Relaxed surfaces of Cr2Mg3F12 (P-421m)

Miller indices refer to the conventional cell with roughly a = 4.6 Å, c = 17.8 Å. A slab's termination, or an adsorbate's site, needn't be the most stable one. Unless it was free, the lattice is the bulk crystal's, which may come from another functional.

A (110) slab with CO added as an adsorbate (1 C, 12 Cr, 72 F, 18 Mg and 1 O atoms), relaxed in r2SCAN with the first 68 atoms held:
104
Lattice="6.5794 0 0 0 17.8121 0 0 0 24.6418" pbc="T T F"
F 4.935 3.598 5.908
F 1.645 0.609 6.431
F 1.645 9.66 6.478
F 1.645 12.703 6.48
F 1.645 15.638 6.477
F 1.645 6.562 6.579
Mg 1.645 8.165 7.625
Mg 1.645 11.152 7.636
Cr 4.935 3.608 7.69
F 3.654 5.138 7.689
F 6.216 5.138 7.689
F 3.695 8.151 7.674
F 6.174 8.151 7.674
F 3.694 11.183 7.676
F 6.175 11.183 7.676
F 3.542 14.047 7.68
F 6.327 14.047 7.68
Cr 1.645 14.155 7.687
Cr 1.645 17.156 7.684
F 3.601 17.177 7.702
F 6.268 17.177 7.702
F 3.713 2.127 7.769
F 6.156 2.127 7.769
Mg 4.935 12.783 7.834
Cr 4.935 0.667 7.863
Mg 1.645 5.188 7.862
Mg 4.935 6.643 7.883
Mg 4.935 9.689 7.865
F 1.645 15.615 8.926
F 1.645 12.673 9.03
F 1.645 6.716 9.114
F 1.645 9.667 9.058
F 1.645 0.615 9.169
F 1.645 3.789 9.175
F 4.935 3.788 9.604
F 4.935 0.653 9.711
F 4.935 6.619 9.802
F 4.935 9.651 9.787
F 4.935 12.682 9.795
F 4.935 15.647 9.845
Cr 1.645 0.652 11.071
F 0.431 2.17 11.071
F 2.859 2.17 11.071
Cr 1.645 3.636 11.071
Mg 4.935 4.987 11.071
F 0.373 5.139 11.071
F 2.917 5.139 11.071
Mg 1.645 6.719 11.071
Mg 4.935 8.13 11.071
F 0.329 8.19 11.071
F 2.96 8.19 11.071
Mg 1.645 9.715 11.071
F 0.338 11.204 11.071
F 2.952 11.204 11.071
Mg 4.935 11.154 11.071
Mg 1.645 12.792 11.071
F 0.216 14.075 11.071
F 3.073 14.075 11.071
Cr 4.935 14.184 11.071
Cr 4.935 17.107 11.071
F 0.253 17.155 11.071
F 3.036 17.155 11.071
F 4.935 6.619 12.34
F 4.935 12.682 12.347
F 4.935 15.647 12.297
F 4.935 0.653 12.431
F 4.935 9.651 12.355
F 4.935 3.788 12.538
F 1.641 0.611 12.974
F 1.642 3.793 12.968
F 1.643 6.715 13.031
F 1.644 9.663 13.087
F 1.642 12.665 13.117
F 1.636 15.595 13.212
Cr 4.927 0.662 14.337
F 3.696 2.138 14.311
F 6.162 2.136 14.323
Mg 1.642 5.185 14.277
Mg 4.932 6.636 14.257
Mg 4.934 9.682 14.275
Mg 4.932 12.776 14.303
Cr 4.93 3.589 14.434
Cr 1.643 17.143 14.436
F 3.586 17.149 14.388
F 6.278 17.158 14.405
F 3.653 5.129 14.469
F 6.21 5.128 14.474
F 3.694 8.145 14.47
F 6.172 8.144 14.47
Mg 1.643 8.159 14.517
Mg 1.642 11.144 14.506
F 3.693 11.176 14.469
F 6.173 11.176 14.469
F 3.539 14.037 14.474
F 6.324 14.036 14.48
Cr 1.642 14.144 14.459
F 1.643 6.555 15.566
F 1.66 0.573 15.731
F 1.642 9.652 15.668
F 1.644 12.692 15.67
F 1.643 15.63 15.663
F 4.922 3.498 16.23
C 4.9 0.758 16.454
O 4.891 0.743 17.572

A (110) slab with CO added as an adsorbate (1 C, 12 Cr, 72 F, 18 Mg and 1 O atoms), relaxed in r2SCAN with the first 68 atoms held:
104
Lattice="6.5794 0 0 0 17.8121 0 0 0 24.6418" pbc="T T F"
F 4.935 3.598 5.908
F 1.645 0.609 6.431
F 1.645 9.66 6.478
F 1.645 12.703 6.48
F 1.645 15.638 6.477
F 1.645 6.562 6.579
Mg 1.645 8.165 7.625
Mg 1.645 11.152 7.636
Cr 4.935 3.608 7.69
F 3.654 5.138 7.689
F 6.216 5.138 7.689
F 3.695 8.151 7.674
F 6.174 8.151 7.674
F 3.694 11.183 7.676
F 6.175 11.183 7.676
F 3.542 14.047 7.68
F 6.327 14.047 7.68
Cr 1.645 14.155 7.687
Cr 1.645 17.156 7.684
F 3.601 17.177 7.702
F 6.268 17.177 7.702
F 3.713 2.127 7.769
F 6.156 2.127 7.769
Mg 4.935 12.783 7.834
Cr 4.935 0.667 7.863
Mg 1.645 5.188 7.862
Mg 4.935 6.643 7.883
Mg 4.935 9.689 7.865
F 1.645 15.615 8.926
F 1.645 12.673 9.03
F 1.645 6.716 9.114
F 1.645 9.667 9.058
F 1.645 0.615 9.169
F 1.645 3.789 9.175
F 4.935 3.788 9.604
F 4.935 0.653 9.711
F 4.935 6.619 9.802
F 4.935 9.651 9.787
F 4.935 12.682 9.795
F 4.935 15.647 9.845
Cr 1.645 0.652 11.071
F 0.431 2.17 11.071
F 2.859 2.17 11.071
Cr 1.645 3.636 11.071
Mg 4.935 4.987 11.071
F 0.373 5.139 11.071
F 2.917 5.139 11.071
Mg 1.645 6.719 11.071
Mg 4.935 8.13 11.071
F 0.329 8.19 11.071
F 2.96 8.19 11.071
Mg 1.645 9.715 11.071
F 0.338 11.204 11.071
F 2.952 11.204 11.071
Mg 4.935 11.154 11.071
Mg 1.645 12.792 11.071
F 0.216 14.075 11.071
F 3.073 14.075 11.071
Cr 4.935 14.184 11.071
Cr 4.935 17.107 11.071
F 0.253 17.155 11.071
F 3.036 17.155 11.071
F 4.935 6.619 12.34
F 4.935 12.682 12.347
F 4.935 15.647 12.297
F 4.935 0.653 12.431
F 4.935 9.651 12.355
F 4.935 3.788 12.538
F 1.642 0.614 12.972
F 1.644 3.79 12.967
F 1.642 6.719 13.03
F 1.645 9.665 13.087
F 1.643 12.666 13.119
F 1.64 15.596 13.213
Cr 4.931 0.659 14.311
Mg 1.642 5.189 14.275
Mg 4.935 6.64 14.258
Mg 4.933 9.684 14.277
Mg 4.932 12.777 14.306
F 3.706 2.137 14.354
F 6.154 2.138 14.355
Cr 4.93 3.605 14.443
F 3.65 5.141 14.45
Cr 1.643 17.145 14.438
F 3.59 17.155 14.389
F 6.274 17.159 14.392
F 6.214 5.137 14.453
F 3.695 8.147 14.472
F 6.173 8.149 14.472
Mg 1.644 8.161 14.519
Mg 1.643 11.148 14.506
F 3.693 11.178 14.467
F 6.173 11.178 14.468
F 3.54 14.039 14.476
F 6.325 14.037 14.479
Cr 1.643 14.146 14.462
F 1.641 6.557 15.566
F 1.651 0.581 15.722
F 1.644 9.656 15.668
F 1.644 12.694 15.672
F 1.643 15.634 15.664
F 4.926 3.613 16.236
O 4.917 0.716 16.429
C 4.861 0.942 17.538

A (110) slab with CO added as an adsorbate (1 C, 12 Cr, 72 F, 18 Mg and 1 O atoms), relaxed in r2SCAN with the first 68 atoms held:
104
Lattice="6.5794 0 0 0 17.8121 0 0 0 24.6418" pbc="T T F"
F 4.935 3.598 5.908
F 1.645 0.609 6.431
F 1.645 9.66 6.478
F 1.645 12.703 6.48
F 1.645 15.638 6.477
F 1.645 6.562 6.579
Mg 1.645 8.165 7.625
Mg 1.645 11.152 7.636
Cr 4.935 3.608 7.69
F 3.654 5.138 7.689
F 6.216 5.138 7.689
F 3.695 8.151 7.674
F 6.174 8.151 7.674
F 3.694 11.183 7.676
F 6.175 11.183 7.676
F 3.542 14.047 7.68
F 6.327 14.047 7.68
Cr 1.645 14.155 7.687
Cr 1.645 17.156 7.684
F 3.601 17.177 7.702
F 6.268 17.177 7.702
F 3.713 2.127 7.769
F 6.156 2.127 7.769
Mg 4.935 12.783 7.834
Cr 4.935 0.667 7.863
Mg 1.645 5.188 7.862
Mg 4.935 6.643 7.883
Mg 4.935 9.689 7.865
F 1.645 15.615 8.926
F 1.645 12.673 9.03
F 1.645 6.716 9.114
F 1.645 9.667 9.058
F 1.645 0.615 9.169
F 1.645 3.789 9.175
F 4.935 3.788 9.604
F 4.935 0.653 9.711
F 4.935 6.619 9.802
F 4.935 9.651 9.787
F 4.935 12.682 9.795
F 4.935 15.647 9.845
Cr 1.645 0.652 11.071
F 0.431 2.17 11.071
F 2.859 2.17 11.071
Cr 1.645 3.636 11.071
Mg 4.935 4.987 11.071
F 0.373 5.139 11.071
F 2.917 5.139 11.071
Mg 1.645 6.719 11.071
Mg 4.935 8.13 11.071
F 0.329 8.19 11.071
F 2.96 8.19 11.071
Mg 1.645 9.715 11.071
F 0.338 11.204 11.071
F 2.952 11.204 11.071
Mg 4.935 11.154 11.071
Mg 1.645 12.792 11.071
F 0.216 14.075 11.071
F 3.073 14.075 11.071
Cr 4.935 14.184 11.071
Cr 4.935 17.107 11.071
F 0.253 17.155 11.071
F 3.036 17.155 11.071
F 4.935 6.619 12.34
F 4.935 12.682 12.347
F 4.935 15.647 12.297
F 4.935 0.653 12.431
F 4.935 9.651 12.355
F 4.935 3.788 12.538
F 1.643 0.612 12.975
F 1.643 3.785 12.958
F 1.643 6.689 13.042
F 1.645 9.671 13.078
F 1.643 12.677 13.115
F 1.641 15.617 13.221
Mg 4.935 6.662 14.25
Cr 4.931 0.674 14.276
Mg 4.934 9.695 14.276
Mg 4.934 12.785 14.308
F 3.711 2.135 14.375
F 6.149 2.135 14.383
Cr 4.93 3.627 14.445
Mg 1.642 5.127 14.358
F 3.67 5.155 14.443
F 6.195 5.152 14.449
F 3.598 17.182 14.443
F 6.266 17.184 14.446
Mg 1.645 8.151 14.499
F 3.695 8.164 14.463
F 6.173 8.164 14.463
Mg 1.645 11.146 14.503
F 3.694 11.19 14.465
F 6.175 11.19 14.467
F 6.327 14.05 14.472
F 3.542 14.052 14.464
Cr 1.644 14.153 14.459
Cr 1.642 17.156 14.456
F 1.642 6.58 15.58
F 1.643 0.617 15.71
F 1.645 9.651 15.653
F 1.648 12.701 15.664
F 1.644 15.642 15.668
C 1.656 3.632 16.196
F 4.923 3.605 16.237
O 1.671 3.106 17.183

A (110) slab with CO added as an adsorbate (1 C, 12 Cr, 72 F, 18 Mg and 1 O atoms), relaxed in r2SCAN with the first 68 atoms held:
104
Lattice="6.5794 0 0 0 17.8121 0 0 0 24.6418" pbc="T T F"
F 4.935 3.598 5.908
F 1.645 0.609 6.431
F 1.645 9.66 6.478
F 1.645 12.703 6.48
F 1.645 15.638 6.477
F 1.645 6.562 6.579
Mg 1.645 8.165 7.625
Mg 1.645 11.152 7.636
Cr 4.935 3.608 7.69
F 3.654 5.138 7.689
F 6.216 5.138 7.689
F 3.695 8.151 7.674
F 6.174 8.151 7.674
F 3.694 11.183 7.676
F 6.175 11.183 7.676
F 3.542 14.047 7.68
F 6.327 14.047 7.68
Cr 1.645 14.155 7.687
Cr 1.645 17.156 7.684
F 3.601 17.177 7.702
F 6.268 17.177 7.702
F 3.713 2.127 7.769
F 6.156 2.127 7.769
Mg 4.935 12.783 7.834
Cr 4.935 0.667 7.863
Mg 1.645 5.188 7.862
Mg 4.935 6.643 7.883
Mg 4.935 9.689 7.865
F 1.645 15.615 8.926
F 1.645 12.673 9.03
F 1.645 6.716 9.114
F 1.645 9.667 9.058
F 1.645 0.615 9.169
F 1.645 3.789 9.175
F 4.935 3.788 9.604
F 4.935 0.653 9.711
F 4.935 6.619 9.802
F 4.935 9.651 9.787
F 4.935 12.682 9.795
F 4.935 15.647 9.845
Cr 1.645 0.652 11.071
F 0.431 2.17 11.071
F 2.859 2.17 11.071
Cr 1.645 3.636 11.071
Mg 4.935 4.987 11.071
F 0.373 5.139 11.071
F 2.917 5.139 11.071
Mg 1.645 6.719 11.071
Mg 4.935 8.13 11.071
F 0.329 8.19 11.071
F 2.96 8.19 11.071
Mg 1.645 9.715 11.071
F 0.338 11.204 11.071
F 2.952 11.204 11.071
Mg 4.935 11.154 11.071
Mg 1.645 12.792 11.071
F 0.216 14.075 11.071
F 3.073 14.075 11.071
Cr 4.935 14.184 11.071
Cr 4.935 17.107 11.071
F 0.253 17.155 11.071
F 3.036 17.155 11.071
F 4.935 6.619 12.34
F 4.935 12.682 12.347
F 4.935 15.647 12.297
F 4.935 0.653 12.431
F 4.935 9.651 12.355
F 4.935 3.788 12.538
F 1.646 0.614 12.974
F 1.645 3.772 12.962
F 1.645 6.725 13.021
F 1.646 9.683 13.08
F 1.647 12.679 13.116
F 1.652 15.618 13.221
Mg 1.645 5.193 14.249
Cr 4.937 0.671 14.279
Mg 4.933 6.654 14.323
Mg 4.933 9.697 14.264
Mg 4.936 12.788 14.308
F 3.718 2.131 14.393
F 6.155 2.132 14.388
Cr 4.936 3.619 14.438
F 3.637 5.116 14.403
F 6.232 5.119 14.398
F 3.682 8.181 14.438
F 6.184 8.18 14.437
F 3.601 17.184 14.448
F 6.268 17.178 14.438
Mg 1.644 8.173 14.495
Mg 1.645 11.154 14.506
F 3.694 11.193 14.471
F 6.175 11.193 14.468
F 3.542 14.049 14.477
F 6.327 14.056 14.461
Cr 1.645 14.157 14.46
Cr 1.645 17.159 14.46
F 1.648 6.559 15.554
F 1.638 0.609 15.718
F 1.643 9.658 15.665
F 1.637 12.705 15.668
F 1.643 15.641 15.67
F 4.939 3.675 16.233
C 4.935 6.461 16.712
O 4.933 6.381 17.829

A (110) slab with CO added as an adsorbate (1 C, 12 Cr, 72 F, 18 Mg and 1 O atoms), relaxed in r2SCAN with the first 68 atoms held:
104
Lattice="6.5794 0 0 0 17.8121 0 0 0 24.6418" pbc="T T F"
F 4.935 3.598 5.908
F 1.645 0.609 6.431
F 1.645 9.66 6.478
F 1.645 12.703 6.48
F 1.645 15.638 6.477
F 1.645 6.562 6.579
Mg 1.645 8.165 7.625
Mg 1.645 11.152 7.636
Cr 4.935 3.608 7.69
F 3.654 5.138 7.689
F 6.216 5.138 7.689
F 3.695 8.151 7.674
F 6.174 8.151 7.674
F 3.694 11.183 7.676
F 6.175 11.183 7.676
F 3.542 14.047 7.68
F 6.327 14.047 7.68
Cr 1.645 14.155 7.687
Cr 1.645 17.156 7.684
F 3.601 17.177 7.702
F 6.268 17.177 7.702
F 3.713 2.127 7.769
F 6.156 2.127 7.769
Mg 4.935 12.783 7.834
Cr 4.935 0.667 7.863
Mg 1.645 5.188 7.862
Mg 4.935 6.643 7.883
Mg 4.935 9.689 7.865
F 1.645 15.615 8.926
F 1.645 12.673 9.03
F 1.645 6.716 9.114
F 1.645 9.667 9.058
F 1.645 0.615 9.169
F 1.645 3.789 9.175
F 4.935 3.788 9.604
F 4.935 0.653 9.711
F 4.935 6.619 9.802
F 4.935 9.651 9.787
F 4.935 12.682 9.795
F 4.935 15.647 9.845
Cr 1.645 0.652 11.071
F 0.431 2.17 11.071
F 2.859 2.17 11.071
Cr 1.645 3.636 11.071
Mg 4.935 4.987 11.071
F 0.373 5.139 11.071
F 2.917 5.139 11.071
Mg 1.645 6.719 11.071
Mg 4.935 8.13 11.071
F 0.329 8.19 11.071
F 2.96 8.19 11.071
Mg 1.645 9.715 11.071
F 0.338 11.204 11.071
F 2.952 11.204 11.071
Mg 4.935 11.154 11.071
Mg 1.645 12.792 11.071
F 0.216 14.075 11.071
F 3.073 14.075 11.071
Cr 4.935 14.184 11.071
Cr 4.935 17.107 11.071
F 0.253 17.155 11.071
F 3.036 17.155 11.071
F 4.935 6.619 12.34
F 4.935 12.682 12.347
F 4.935 15.647 12.297
F 4.935 0.653 12.431
F 4.935 9.651 12.355
F 4.935 3.788 12.538
F 1.645 0.61 12.976
F 1.645 3.79 12.96
F 1.645 6.694 13.039
F 1.645 9.671 13.079
F 1.645 12.677 13.115
F 1.644 15.619 13.222
Cr 4.934 0.67 14.276
Mg 1.645 5.145 14.344
Mg 4.935 6.656 14.252
Mg 4.935 9.692 14.277
Mg 4.935 12.784 14.308
F 3.715 2.128 14.373
F 6.153 2.128 14.372
Cr 4.934 3.619 14.447
F 3.598 17.181 14.446
F 6.269 17.18 14.446
F 3.669 5.148 14.452
F 6.201 5.147 14.452
Mg 1.645 8.156 14.502
F 3.696 8.16 14.462
F 6.174 8.161 14.463
Mg 1.645 11.148 14.503
F 3.694 11.189 14.466
F 6.175 11.189 14.466
F 6.327 14.049 14.469
F 3.543 14.051 14.466
Cr 1.645 14.153 14.459
Cr 1.644 17.155 14.458
F 1.645 6.581 15.575
F 1.643 0.612 15.719
F 1.645 9.654 15.655
F 1.647 12.701 15.664
F 1.645 15.641 15.669
O 1.649 3.674 15.963
F 4.934 3.582 16.238
C 1.65 3.081 16.929

A (110) slab (12 Cr, 72 F and 18 Mg atoms), relaxed in r2SCAN with the first 68 atoms held:
102
Lattice="6.5794 0 0 0 17.8121 0 0 0 24.6418" pbc="T T F"
F 4.935 3.598 5.908
F 1.645 0.609 6.431
F 1.645 9.66 6.478
F 1.645 12.703 6.48
F 1.645 15.638 6.477
F 1.645 6.562 6.579
Mg 1.645 8.165 7.625
Mg 1.645 11.152 7.636
Cr 4.935 3.608 7.69
F 3.654 5.138 7.689
F 6.216 5.138 7.689
F 3.695 8.151 7.674
F 6.174 8.151 7.674
F 3.694 11.183 7.676
F 6.175 11.183 7.676
F 3.542 14.047 7.68
F 6.327 14.047 7.68
Cr 1.645 14.155 7.687
Cr 1.645 17.156 7.684
F 3.601 17.177 7.702
F 6.268 17.177 7.702
F 3.713 2.127 7.769
F 6.156 2.127 7.769
Mg 4.935 12.783 7.834
Cr 4.935 0.667 7.863
Mg 1.645 5.188 7.862
Mg 4.935 6.643 7.883
Mg 4.935 9.689 7.865
F 1.645 15.615 8.926
F 1.645 12.673 9.03
F 1.645 6.716 9.114
F 1.645 9.667 9.058
F 1.645 0.615 9.169
F 1.645 3.789 9.175
F 4.935 3.788 9.604
F 4.935 0.653 9.711
F 4.935 6.619 9.802
F 4.935 9.651 9.787
F 4.935 12.682 9.795
F 4.935 15.647 9.845
Cr 1.645 0.652 11.071
F 0.431 2.17 11.071
F 2.859 2.17 11.071
Cr 1.645 3.636 11.071
Mg 4.935 4.987 11.071
F 0.373 5.139 11.071
F 2.917 5.139 11.071
Mg 1.645 6.719 11.071
Mg 4.935 8.13 11.071
F 0.329 8.19 11.071
F 2.96 8.19 11.071
Mg 1.645 9.715 11.071
F 0.338 11.204 11.071
F 2.952 11.204 11.071
Mg 4.935 11.154 11.071
Mg 1.645 12.792 11.071
F 0.216 14.075 11.071
F 3.073 14.075 11.071
Cr 4.935 14.184 11.071
Cr 4.935 17.107 11.071
F 0.253 17.155 11.071
F 3.036 17.155 11.071
F 4.935 6.619 12.34
F 4.935 12.682 12.347
F 4.935 15.647 12.297
F 4.935 0.653 12.431
F 4.935 9.651 12.355
F 4.935 3.788 12.538
F 1.643 0.613 12.972
F 1.644 3.789 12.967
F 1.643 6.716 13.027
F 1.644 9.668 13.083
F 1.643 12.674 13.113
F 1.642 15.614 13.219
Cr 4.933 0.668 14.279
Mg 1.643 5.189 14.28
Mg 4.933 6.644 14.259
Mg 4.933 9.689 14.277
Mg 4.933 12.783 14.309
F 3.711 2.128 14.371
F 6.154 2.128 14.376
F 3.599 17.178 14.44
F 6.266 17.179 14.443
Cr 4.932 3.608 14.453
F 3.652 5.139 14.451
F 6.213 5.138 14.454
Mg 1.644 8.166 14.516
F 3.694 8.152 14.467
F 6.172 8.152 14.467
Mg 1.644 11.153 14.505
F 3.693 11.184 14.466
F 6.174 11.184 14.466
F 3.541 14.048 14.464
F 6.325 14.048 14.466
Cr 1.643 14.155 14.458
Cr 1.643 17.157 14.459
F 1.643 6.563 15.562
F 1.645 0.61 15.712
F 1.643 9.661 15.664
F 1.644 12.702 15.665
F 1.644 15.638 15.668
F 4.928 3.6 16.235
